Relaxed structures: W(110) on Nb2O5(111) (B-type pentoxide structure)

The metal film is strained to fit the substrate, and the learned potential PET-MAD placed it. DFT then relaxed the substrate's upper half and the film's two nearest planes, with the rest of the film rigid.

The substrate's slab alone (24 Nb and 60 O atoms), relaxed in r2SCAN+rVV10:
84
Lattice="6.8354 0 0 -0.7719 14.7427 0 0 0 28.6225" pbc="T T F"
O 2.577 1.034 5.5
O 2.191 8.405 5.5
O -0.003 7.089 5.931
O -0.389 14.46 5.931
O 2.406 4.895 5.97
O 2.02 12.266 5.97
O 0.567 2.934 6.226
O 0.181 10.305 6.226
Nb 2.459 2.632 6.434
O 4.447 2.813 6.386
Nb 2.073 10.003 6.434
O 4.061 10.184 6.386
Nb 2.106 6.618 6.453
Nb 1.72 13.99 6.453
O 3.912 7.046 7.075
O 3.526 14.417 7.075
O 5.759 5.018 7.196
O 5.373 12.39 7.196
Nb 5.933 3.211 7.415
Nb 5.808 6.946 7.417
Nb 5.547 10.582 7.415
Nb 5.422 14.318 7.417
O 1.11 6.429 7.998
O 0.724 13.801 7.998
O 2.33 2.026 8.12
O 1.944 9.398 8.12
O 6.578 1.318 8.31
O 6.192 8.69 8.31
O 0.539 3.811 9.027
O 0.153 11.182 9.027
O 4.784 3.158 9.089
O 4.398 10.53 9.089
O 5.743 6.174 9.511
O 5.357 13.545 9.511
Nb 0.945 5.501 9.843
O 2.858 5.498 9.834
Nb 0.559 12.872 9.843
O 2.472 12.87 9.834
Nb 1.108 1.869 9.9
Nb 0.722 9.241 9.9
O 1.449 0.139 10.266
O 1.063 7.511 10.266
O 4.326 0.739 10.394
O 3.94 8.11 10.394
O 2.54 2.739 10.818
Nb 4.466 2.767 10.797
Nb 4.309 6.381 10.762
O 2.154 10.111 10.818
Nb 4.08 10.137 10.797
Nb 3.923 13.752 10.761
O 6.453 2.145 11.059
O 6.067 9.516 11.059
O 0.551 5.082 11.577
O 0.166 12.453 11.577
O 4.824 4.436 11.66
O 4.438 11.807 11.659
O 5.582 6.907 12.322
O 5.197 14.276 12.322
O 2.988 6.212 12.494
O 2.602 13.584 12.495
O 4.383 1.833 12.811
O 3.998 9.207 12.813
O 1.498 1.315 13.067
O 1.114 8.685 13.059
Nb 6.371 1.259 13.239
Nb 5.987 8.632 13.241
Nb 6.261 5.024 13.27
Nb 5.873 12.397 13.269
O 6.448 3.245 13.589
O 6.067 10.617 13.586
Nb 2.971 1.8 14.023
Nb 2.581 9.176 14.018
Nb 2.872 5.748 14.194
Nb 2.483 13.114 14.193
O 0.884 5.628 14.263
O 0.496 13.003 14.261
O 4.73 5.368 14.412
O 4.342 12.732 14.411
O 2.749 3.555 14.533
O 2.356 10.93 14.531
O 6.146 0.81 14.873
O 5.771 8.182 14.876
O 3.212 0.161 15.006
O 2.828 7.538 15.002

The substrate's slab alone (24 Nb and 60 O atoms), relaxed in r2SCAN+rVV10:
84
Lattice="6.8354 0 0 -0.7719 14.7427 0 0 0 28.6225" pbc="T T F"
O 2.577 1.034 5.5
O 2.191 8.405 5.5
O -0.003 7.089 5.931
O -0.389 14.46 5.931
O 2.406 4.895 5.97
O 2.02 12.266 5.97
O 0.567 2.934 6.226
O 0.181 10.305 6.226
Nb 2.459 2.632 6.434
O 4.447 2.813 6.386
Nb 2.073 10.003 6.434
O 4.061 10.184 6.386
Nb 2.106 6.618 6.453
Nb 1.72 13.99 6.453
O 3.912 7.046 7.075
O 3.526 14.417 7.075
O 5.759 5.018 7.196
O 5.373 12.39 7.196
Nb 5.933 3.211 7.415
Nb 5.808 6.946 7.417
Nb 5.547 10.582 7.415
Nb 5.422 14.318 7.417
O 1.11 6.429 7.998
O 0.724 13.801 7.998
O 2.33 2.026 8.12
O 1.944 9.398 8.12
O 6.578 1.318 8.31
O 6.192 8.69 8.31
O 0.539 3.811 9.027
O 0.153 11.182 9.027
O 4.784 3.158 9.089
O 4.398 10.53 9.089
O 5.743 6.174 9.511
O 5.357 13.545 9.511
Nb 0.945 5.501 9.843
O 2.858 5.498 9.834
Nb 0.559 12.872 9.843
O 2.472 12.87 9.834
Nb 1.108 1.869 9.9
Nb 0.722 9.241 9.9
O 1.449 0.139 10.266
O 1.063 7.511 10.266
O 4.326 0.739 10.394
O 3.94 8.11 10.394
O 2.508 2.763 10.799
Nb 4.433 2.79 10.804
Nb 4.301 6.391 10.778
O 2.122 10.134 10.799
Nb 4.047 10.161 10.804
Nb 3.915 13.762 10.778
O 6.468 2.093 11.146
O 6.082 9.465 11.146
O 4.844 4.451 11.64
O 0.597 5.1 11.578
O 4.458 11.823 11.64
O 0.211 12.471 11.578
O 5.647 6.942 12.351
O 5.261 14.313 12.351
O 3.058 6.23 12.551
O 2.672 13.601 12.551
O 4.264 1.844 12.651
O 3.878 9.215 12.651
Nb 6.413 1.336 13.232
Nb 6.027 8.707 13.232
Nb 6.306 5.068 13.257
Nb 5.92 12.44 13.257
O 6.466 3.256 13.471
O 6.08 10.627 13.471
O 1.468 1.226 13.579
O 1.082 8.597 13.579
Nb 3.279 1.651 14.197
Nb 2.94 5.636 14.238
Nb 2.893 9.023 14.197
Nb 2.554 13.007 14.238
O 0.944 5.466 14.293
O 0.558 12.837 14.293
O 4.829 5.341 14.443
O 4.443 12.713 14.443
O 5.387 1.184 14.714
O 2.982 3.377 14.685
O 5.001 8.555 14.714
O 2.596 10.749 14.685
O 2.814 7.244 15.16
O 2.428 14.616 15.16

The strained film alone (56 W atoms), relaxed in r2SCAN+rVV10:
56
Lattice="6.8354 0 0 -0.7719 14.7427 0 0 0 28.6225" pbc="T T F"
W 5.198 0.435 17.246
W 2.702 1.488 17.246
W 0.206 2.541 17.246
W 4.545 3.594 17.246
W 2.048 4.647 17.246
W 6.387 5.7 17.246
W 3.891 6.753 17.246
W 1.395 7.806 17.246
W 5.734 8.859 17.246
W 3.237 9.912 17.246
W 0.741 10.965 17.246
W 5.08 12.018 17.246
W 2.584 13.071 17.246
W 0.087 14.124 17.246
W 0.534 0.966 19.389
W 4.873 2.019 19.389
W 2.377 3.072 19.389
W -0.119 4.125 19.389
W 4.22 5.178 19.389
W 1.723 6.231 19.389
W 6.062 7.284 19.389
W 3.566 8.337 19.389
W 1.07 9.39 19.389
W 5.409 10.443 19.389
W 2.913 11.496 19.389
W 0.416 12.55 19.389
W 4.755 13.602 19.389
W 2.259 14.656 19.389
W 5.199 0.44 21.609
W 2.703 1.493 21.609
W 0.206 2.546 21.609
W 4.546 3.599 21.609
W 2.049 4.652 21.609
W 6.388 5.705 21.609
W 3.892 6.758 21.609
W 1.396 7.811 21.609
W 5.734 8.864 21.609
W 3.238 9.917 21.609
W 0.742 10.97 21.609
W 5.081 12.023 21.609
W 2.584 13.076 21.609
W 0.088 14.13 21.609
W 0.533 0.966 23.844
W 4.872 2.019 23.844
W 2.376 3.072 23.844
W -0.12 4.125 23.844
W 4.219 5.178 23.844
W 1.722 6.232 23.844
W 6.061 7.285 23.844
W 3.565 8.338 23.844
W 1.069 9.391 23.844
W 5.408 10.444 23.844
W 2.911 11.497 23.844
W 0.415 12.55 23.844
W 4.754 13.603 23.844
W 2.258 14.656 23.844
